Relaxed structures: I4/m Ti5Se4(100) on P63mc AlN(11-20)

3 cells of Ti5Se4(100) on 4 of AlN(11-20), with [010] along [0001]; the film is strained by +3.0% and +2.8% in the plane and −2.5% along its normal. The learned potential PET-MAD placed the film on the substrate, for up to three pairs of terminations. DFT then relaxed up to 6 Å on each side of the interface, with the rest of the substrate held and the rest of the film rigid, and the same atoms of each slab alone.

The interface (96 Al, 96 N, 36 Se and 45 Ti atoms), relaxed in r2SCAN+rVV10:
273
Lattice="9.9436 0 0 0 10.7442 0 0 0 48" pbc="T T F"
N 3.107 0.896 7.205
N 8.079 0.896 7.205
N 0.623 4.478 7.207
N 5.595 4.478 7.207
N 3.107 6.269 7.205
N 8.079 6.269 7.205
N 0.623 9.85 7.207
N 5.595 9.85 7.207
Al 4.869 0.734 7.377
Al 9.841 0.734 7.377
Al 2.385 4.64 7.374
Al 7.357 4.64 7.374
Al 4.869 6.106 7.377
Al 9.841 6.106 7.377
Al 2.385 10.012 7.374
Al 7.357 10.012 7.374
N 0.591 1.79 8.726
Al 2.488 1.804 8.689
N 5.563 1.79 8.726
Al 7.459 1.804 8.689
Al 0.001 3.568 8.688
N 3.077 3.582 8.724
Al 4.973 3.568 8.688
N 8.049 3.582 8.724
N 0.591 7.162 8.726
Al 2.488 7.176 8.689
N 5.563 7.162 8.726
Al 7.459 7.176 8.689
Al 0.001 8.94 8.688
Al 4.973 8.94 8.688
N 3.077 8.954 8.724
N 8.049 8.954 8.724
N 3.063 0.905 10.282
Al 4.963 0.891 10.301
N 8.035 0.905 10.282
Al 9.935 0.891 10.301
N 0.577 4.468 10.281
Al 2.478 4.482 10.3
N 5.549 4.468 10.281
Al 7.45 4.482 10.3
N 3.063 6.277 10.282
Al 4.963 6.263 10.301
N 8.035 6.277 10.282
Al 9.935 6.263 10.301
N 0.577 9.84 10.281
N 5.549 9.84 10.281
Al 2.478 9.854 10.3
Al 7.45 9.854 10.3
N 0.582 1.79 11.834
Al 2.478 1.794 11.836
N 5.554 1.79 11.834
Al 7.449 1.794 11.836
N 3.068 3.582 11.833
Al 4.963 3.579 11.836
N 8.039 3.582 11.833
Al 9.935 3.579 11.836
N 0.582 7.162 11.834
Al 2.478 7.166 11.836
N 5.554 7.162 11.834
Al 7.449 7.166 11.836
N 3.068 8.954 11.833
Al 4.963 8.951 11.836
N 8.039 8.954 11.833
Al 9.935 8.951 11.836
N 3.066 0.895 13.382
Al 4.963 0.895 13.382
N 8.038 0.895 13.382
Al 9.935 0.895 13.382
N 0.58 4.477 13.382
Al 2.478 4.477 13.382
N 5.552 4.477 13.382
Al 7.449 4.477 13.382
N 3.066 6.267 13.382
Al 4.963 6.267 13.382
N 8.038 6.267 13.382
Al 9.935 6.267 13.382
N 0.58 9.849 13.382
Al 2.478 9.849 13.382
N 5.552 9.849 13.382
Al 7.449 9.849 13.382
N 0.58 1.791 14.933
Al 2.478 1.791 14.933
N 5.552 1.791 14.933
Al 7.449 1.791 14.933
N 3.066 3.581 14.933
Al 4.963 3.581 14.933
N 8.038 3.581 14.933
Al 9.935 3.581 14.933
N 0.58 7.163 14.933
Al 2.478 7.163 14.933
N 5.552 7.163 14.933
Al 7.449 7.163 14.933
N 3.066 8.954 14.933
Al 4.963 8.954 14.933
N 8.038 8.954 14.933
Al 9.935 8.954 14.933
N 3.066 0.895 16.484
Al 4.963 0.895 16.484
N 8.038 0.895 16.484
Al 9.935 0.895 16.484
N 0.58 4.477 16.484
Al 2.478 4.477 16.484
N 5.552 4.477 16.484
Al 7.449 4.477 16.484
N 3.066 6.267 16.484
Al 4.963 6.267 16.484
N 8.038 6.267 16.484
Al 9.935 6.267 16.484
N 0.58 9.849 16.484
Al 2.478 9.849 16.484
N 5.552 9.849 16.484
Al 7.449 9.849 16.484
N 0.58 1.791 18.035
Al 2.478 1.791 18.035
N 5.552 1.791 18.035
Al 7.449 1.791 18.035
N 3.066 3.581 18.035
Al 4.963 3.581 18.035
N 8.038 3.581 18.035
Al 9.935 3.581 18.035
N 0.58 7.163 18.035
Al 2.478 7.163 18.035
N 5.552 7.163 18.035
Al 7.449 7.163 18.035
N 3.066 8.954 18.035
Al 4.963 8.954 18.035
N 8.038 8.954 18.035
Al 9.935 8.954 18.035
N 3.071 0.895 19.586
Al 4.967 0.894 19.615
N 8.036 0.901 19.595
Al 9.939 0.896 19.593
N 0.577 4.478 19.578
Al 2.477 4.477 19.567
N 5.557 4.477 19.592
Al 7.45 4.476 19.59
N 3.073 6.263 19.58
Al 4.968 6.273 19.603
N 8.037 6.271 19.587
Al 9.938 6.268 19.587
N 5.555 9.845 19.608
N 0.581 9.851 19.579
Al 2.482 9.852 19.57
Al 7.448 9.852 19.594
Al 2.495 1.785 21.146
Al 7.445 1.794 21.142
N 3.072 3.575 21.078
Al 4.961 3.573 21.134
N 8.031 3.587 21.142
Al 9.928 3.567 21.111
N 0.588 7.157 21.136
Al 2.493 7.161 21.124
Al 7.452 7.178 21.122
N 3.074 8.948 21.084
Al 9.937 8.95 21.117
N 0.582 1.777 21.15
N 5.549 1.773 21.209
N 5.554 7.162 21.188
Al 4.965 8.965 21.184
N 8.037 8.97 21.151
Al 2.461 4.441 22.644
N 3.098 0.85 22.696
N 8.035 0.913 22.724
Al 9.939 0.881 22.741
N 0.579 4.476 22.658
N 5.574 4.474 22.702
Al 7.471 4.489 22.737
Al 0.004 6.249 22.711
N 3.086 6.213 22.687
Al 4.971 6.241 22.748
N 8.051 6.271 22.674
N 0.593 9.849 22.678
Al 2.498 9.831 22.651
Al 4.987 0.882 22.833
N 5.592 9.839 22.781
Al 7.47 9.868 22.756
N 3.037 3.441 24.013
N 3.147 8.85 24
Al 9.879 8.796 24.049
Al 2.373 1.796 24.135
Al 7.442 1.988 24.109
Al 9.898 3.43 24.052
Al 4.82 3.509 24.089
Al 2.379 7.253 24.053
Al 7.459 7.302 24.064
N 8.129 3.631 24.235
N 0.596 7.135 24.222
N 8.107 8.954 24.234
N 0.574 1.756 24.253
Al 4.928 8.874 24.296
N 5.65 1.889 24.422
N 5.66 7.044 24.366
Se 3.496 0.656 26.298
Se 4.04 4.483 26.378
Ti 5.377 6.842 26.374
Se 3.228 7.988 26.588
Ti 5.461 2.335 26.726
Ti 5.279 9.65 27.116
Ti 2.782 2.693 27.818
Ti 2.645 5.942 27.876
Ti 2.451 9.829 28.004
Se 6.885 0.714 28.135
Se 6.951 4.182 28.146
Se 6.883 7.848 28.165
Ti 4.312 0.774 28.889
Ti 4.475 4.327 28.902
Ti 4.318 7.851 28.926
Se 1.671 0.865 29.523
Se 1.754 4.293 29.534
Se 1.655 7.868 29.516
Ti 6.293 2.503 30.048
Ti 6.29 6.036 29.987
Ti 6.279 9.693 30.041
Ti 3.1 9.714 30.743
Ti 3.184 2.513 30.791
Ti 3.158 6.123 30.759
Se 8.716 2.524 31.008
Se 8.724 6.085 31
Se 8.715 9.681 30.997
Se 4.979 0.713 31.466
Se 4.99 4.304 31.49
Se 4.995 7.892 31.463
Ti 0.552 0.737 31.803
Ti 0.565 4.306 31.788
Ti 0.56 7.879 31.797
Ti 7.426 0.728 32.379
Ti 7.426 4.309 32.379
Ti 7.426 7.891 32.379
Se 1.99 2.513 33.042
Se 1.99 6.094 33.042
Se 1.99 9.676 33.042
Ti 9.31 2.514 33.605
Ti 9.31 6.096 33.605
Ti 9.31 9.677 33.605
Se 6.686 2.521 34.17
Se 6.686 6.103 34.17
Se 6.686 9.684 34.17
Ti 1.258 0.727 34.834
Ti 1.258 4.309 34.834
Ti 1.258 7.89 34.834
Ti 8.089 0.728 35.438
Ti 8.089 4.309 35.438
Ti 8.089 7.891 35.438
Se 3.742 0.724 35.675
Se 3.742 4.305 35.675
Se 3.742 7.887 35.675
Se 9.905 2.519 36.207
Se 9.905 6.101 36.207
Se 9.905 9.682 36.207
Ti 5.582 2.516 36.47
Ti 5.582 6.097 36.47
Ti 5.582 9.678 36.47
Ti 2.428 2.515 37.077
Ti 2.428 6.096 37.077
Ti 2.428 9.678 37.077
Se 7.016 0.724 37.765
Se 7.016 4.305 37.765
Se 7.016 7.886 37.765
Ti 4.346 0.721 38.247
Ti 4.346 4.303 38.247
Ti 4.346 7.884 38.247
Se 1.743 0.723 38.907
Se 1.743 4.304 38.907
Se 1.743 7.885 38.907
Ti 6.033 2.515 39.377
Ti 6.033 6.096 39.377
Ti 6.033 9.678 39.377
Ti 3.282 2.517 39.984
Ti 3.282 6.098 39.984
Ti 3.282 9.679 39.984
Se 4.913 0.723 40.9
Se 4.913 4.305 40.9
Se 4.913 7.886 40.9

The strained slab of I4/m Ti5Se4(100) alone (36 Se and 45 Ti atoms), relaxed in r2SCAN+rVV10:
81
Lattice="9.9436 0 0 0 10.7442 0 0 0 28" pbc="T T F"
Se 3.807 0.744 6.7
Se 3.807 4.324 6.7
Se 3.805 7.906 6.701
Ti 5.447 2.535 7.602
Ti 5.445 6.117 7.603
Ti 5.445 9.696 7.603
Ti 2.695 2.534 8.223
Ti 2.695 6.114 8.222
Ti 2.696 9.699 8.222
Se 6.981 0.744 8.689
Se 6.981 4.326 8.689
Se 6.981 7.907 8.689
Ti 4.375 0.744 9.334
Ti 4.375 4.324 9.334
Ti 4.375 7.905 9.334
Se 1.708 0.743 9.827
Se 1.708 4.325 9.827
Se 1.708 7.906 9.826
Ti 6.347 2.535 10.524
Ti 6.347 6.116 10.524
Ti 6.347 9.698 10.524
Ti 3.135 2.534 11.117
Ti 3.135 6.116 11.116
Ti 3.136 9.696 11.116
Se 8.779 2.536 11.41
Se 8.779 6.118 11.41
Se 8.779 9.699 11.41
Se 5 0.745 11.894
Se 5 4.326 11.894
Se 5 7.907 11.894
Ti 0.628 0.743 12.165
Ti 0.628 4.325 12.164
Ti 0.629 7.906 12.164
Ti 7.471 0.748 12.774
Ti 7.471 4.329 12.774
Ti 7.471 7.91 12.774
Se 2.036 2.533 13.437
Se 2.036 6.114 13.437
Se 2.036 9.695 13.437
Ti 9.356 2.534 14
Ti 9.356 6.115 14
Ti 9.356 9.697 14
Se 6.732 2.541 14.565
Se 6.732 6.122 14.565
Se 6.732 9.704 14.565
Ti 1.304 0.747 15.229
Ti 1.304 4.328 15.229
Ti 1.304 7.91 15.229
Ti 8.135 0.748 15.833
Ti 8.135 4.329 15.833
Ti 8.135 7.91 15.833
Se 3.788 0.743 16.07
Se 3.788 4.325 16.07
Se 3.788 7.906 16.07
Se 0.008 2.539 16.602
Se 0.008 6.12 16.602
Se 0.008 9.702 16.602
Ti 5.628 2.535 16.865
Ti 5.628 6.117 16.865
Ti 5.628 9.698 16.865
Ti 2.474 2.534 17.472
Ti 2.474 6.116 17.472
Ti 2.474 9.697 17.472
Se 7.061 0.743 18.16
Se 7.061 4.325 18.16
Se 7.061 7.906 18.16
Ti 4.392 0.741 18.642
Ti 4.392 4.322 18.642
Ti 4.392 7.904 18.642
Se 1.789 0.742 19.302
Se 1.789 4.324 19.302
Se 1.789 7.905 19.302
Ti 6.079 2.534 19.772
Ti 6.079 6.116 19.772
Ti 6.079 9.697 19.772
Ti 3.328 2.536 20.379
Ti 3.328 6.117 20.379
Ti 3.328 9.699 20.379
Se 4.96 0.743 21.295
Se 4.96 4.324 21.295
Se 4.96 7.906 21.295
